Relaxed structures from a DFT study of these cases:
- Mo in place of one Si atom in the top plane of the Si-terminated CoSi2(111) surface
- Mo in place of one Si atom 1.5 Å below the Si-terminated CoSi2(111) surface
- Mo in place of one Si atom 4.5 Å below the Si-terminated CoSi2(111) surface
- Mo in place of one Si atom 6.1 Å below the Si-terminated CoSi2(111) surface

They can include metastable forms, forms that only their symmetry keeps from distorting, and reference structures, such as a clean host or a free molecule. Many lattices were held, and may come from another functional. Learned potentials proposed many of the starting structures, and made any amorphous part.

A slab (16 Co, 1 Mo and 31 Si atoms), relaxed in rev-vdW-DF2 with the first 12 atoms held:
48
Lattice="7.5604 0 0 -3.7802 6.5475 0 0 0 24.3" pbc="T T F"
Si 0 2.183 5.5
Si 3.78 2.183 5.5
Si -1.89 5.456 5.5
Si 1.89 5.456 5.5
Co 1.89 1.091 6.272
Co 5.67 1.091 6.272
Co 0 4.365 6.272
Co 3.78 4.365 6.272
Si 0 0 7.043
Si 3.78 0 7.043
Si -1.89 3.274 7.043
Si 1.89 3.274 7.043
Si 1.885 1.094 8.56
Si 5.676 1.094 8.56
Si 0 4.359 8.56
Si 3.78 4.365 8.551
Co 3.78 0 9.373
Co 1.899 3.279 9.366
Co 5.661 3.279 9.366
Co 3.78 6.537 9.366
Si 0 2.182 10.104
Si 3.78 2.2 10.155
Si -1.905 5.447 10.155
Si 1.905 5.447 10.155
Si 3.78 0 11.597
Si 1.922 3.292 11.66
Si 5.639 3.292 11.66
Si 3.78 6.511 11.66
Co 0 2.182 12.407
Co 3.78 2.192 12.511
Co -1.898 5.451 12.511
Co 1.898 5.451 12.511
Si 1.788 1.15 13.159
Si 5.772 1.15 13.16
Si 0 4.247 13.159
Si 3.78 4.365 13.322
Mo 3.78 0 14.137
Si 0 2.182 14.768
Si 3.78 2.316 14.94
Si -2.006 5.389 14.94
Si 2.006 5.389 14.94
Co 1.849 1.115 15.504
Co 5.712 1.115 15.504
Co 0 4.317 15.504
Co 3.78 4.365 15.802
Si 0 0.095 16.324
Si -1.808 3.225 16.324
Si 1.807 3.226 16.324

A slab (16 Co, 1 Mo and 31 Si atoms), relaxed in rev-vdW-DF2 with the first 12 atoms held:
48
Lattice="7.5604 0 0 -3.7802 6.5475 0 0 0 24.3" pbc="T T F"
Si 0 2.183 5.5
Si 3.78 2.183 5.5
Si -1.89 5.456 5.5
Si 1.89 5.456 5.5
Co 1.89 1.091 6.272
Co 5.67 1.091 6.272
Co 0 4.365 6.272
Co 3.78 4.365 6.272
Si 0 0 7.043
Si 3.78 0 7.043
Si -1.89 3.274 7.043
Si 1.89 3.274 7.043
Si 1.89 1.093 8.565
Si 5.67 1.091 8.555
Si 0.001 4.364 8.565
Si 3.779 4.364 8.565
Co 0 0 9.356
Co 3.78 0 9.356
Co -1.89 3.274 9.356
Co 1.89 3.274 9.368
Si -0.004 2.18 10.132
Si 3.784 2.18 10.132
Si 1.89 5.461 10.132
Si -1.89 5.456 10.168
Si -1.891 3.28 11.669
Si 1.889 3.274 11.675
Si -3.776 6.544 11.669
Si -0.006 6.544 11.669
Co 0.004 2.185 12.447
Co 3.774 2.185 12.447
Co 1.889 5.451 12.447
Co -1.891 5.456 12.494
Si 1.889 1.095 13.238
Si 5.669 1.091 13.237
Si 0.002 4.363 13.239
Si 3.776 4.363 13.238
Si 0.024 2.197 14.764
Si 3.753 2.197 14.763
Si 1.889 5.427 14.764
Mo -1.892 5.457 14.895
Co 1.889 1.114 15.573
Co 5.669 1.091 15.555
Co 0.018 4.354 15.572
Co 3.759 4.354 15.572
Si 3.832 0.031 16.227
Si 7.505 0.031 16.227
Si 5.669 3.212 16.227
Si 1.888 3.274 16.283

A slab (16 Co, 1 Mo and 31 Si atoms), relaxed in rev-vdW-DF2 with the first 12 atoms held:
48
Lattice="7.5604 0 0 -3.7802 6.5475 0 0 0 24.3" pbc="T T F"
Si 0 2.183 5.5
Si 3.78 2.183 5.5
Si -1.89 5.456 5.5
Si 1.89 5.456 5.5
Co 1.89 1.091 6.272
Co 5.67 1.091 6.272
Co 0 4.365 6.272
Co 3.78 4.365 6.272
Si 0 0 7.043
Si 3.78 0 7.043
Si -1.89 3.274 7.043
Si 1.89 3.274 7.043
Si 1.883 1.087 8.557
Si 5.678 1.087 8.557
Si 0 4.365 8.573
Si 3.78 4.373 8.557
Co 0 0 9.365
Co 3.781 0.001 9.381
Co 1.892 3.273 9.381
Co 5.669 3.273 9.381
Si 0 2.185 10.149
Si 3.781 2.182 10.141
Si -1.887 5.454 10.149
Si 1.888 5.454 10.149
Mo 0 0 11.72
Si -1.87 3.285 11.715
Si 1.872 3.284 11.715
Si 0 6.525 11.715
Co 0.001 2.194 12.498
Co 3.781 2.182 12.47
Co 1.881 5.45 12.498
Co -1.88 5.45 12.498
Si 1.902 1.097 13.305
Si 5.66 1.097 13.305
Si 0.001 4.365 13.329
Si 3.781 4.351 13.305
Si 0.002 2.196 14.82
Si 3.782 2.181 14.815
Si -1.877 5.448 14.82
Si 1.879 5.448 14.82
Co 1.896 1.093 15.595
Co 5.667 1.093 15.595
Co 3.781 4.358 15.595
Co 0.001 4.364 15.652
Si 3.782 0.014 16.311
Si 1.905 3.265 16.311
Si 5.659 3.265 16.31
Si -3.778 6.546 16.296

A slab (16 Co, 1 Mo and 31 Si atoms), relaxed in rev-vdW-DF2 with the first 12 atoms held:
48
Lattice="7.5604 0 0 -3.7802 6.5475 0 0 0 24.3" pbc="T T F"
Si 0 2.183 5.5
Si 3.78 2.183 5.5
Si -1.89 5.456 5.5
Si 1.89 5.456 5.5
Co 1.89 1.091 6.272
Co 5.67 1.091 6.272
Co 0 4.365 6.272
Co 3.78 4.365 6.272
Si 0 0 7.043
Si 3.78 0 7.043
Si -1.89 3.274 7.043
Si 1.89 3.274 7.043
Si 1.89 1.091 8.559
Si 5.67 1.104 8.558
Si -0.011 4.358 8.558
Si 3.792 4.358 8.558
Co 0.007 0.004 9.374
Co 3.774 0.004 9.374
Co -1.89 3.274 9.392
Co 1.89 3.266 9.374
Si 0.018 2.172 10.15
Si 3.762 2.172 10.15
Si -1.89 5.477 10.15
Mo 1.89 5.456 10.149
Si -1.89 3.274 11.718
Si 1.891 3.274 11.725
Si -3.78 6.547 11.725
Si 0.002 6.547 11.725
Co -0.009 2.187 12.482
Co 3.789 2.187 12.482
Co -1.89 5.445 12.482
Co 1.891 5.456 12.508
Si 1.89 1.091 13.247
Si 5.671 1.083 13.32
Si 0.007 4.368 13.32
Si 3.774 4.368 13.32
Si -0.008 2.186 14.817
Si 3.791 2.187 14.817
Si -1.889 5.444 14.817
Si 1.891 5.456 14.817
Co 1.891 1.09 15.525
Co 5.671 1.097 15.63
Co -0.005 4.36 15.63
Co 3.787 4.361 15.63
Si 0.012 0.005 16.284
Si 3.771 0.005 16.285
Si -1.89 3.273 16.33
Si 1.892 3.26 16.284
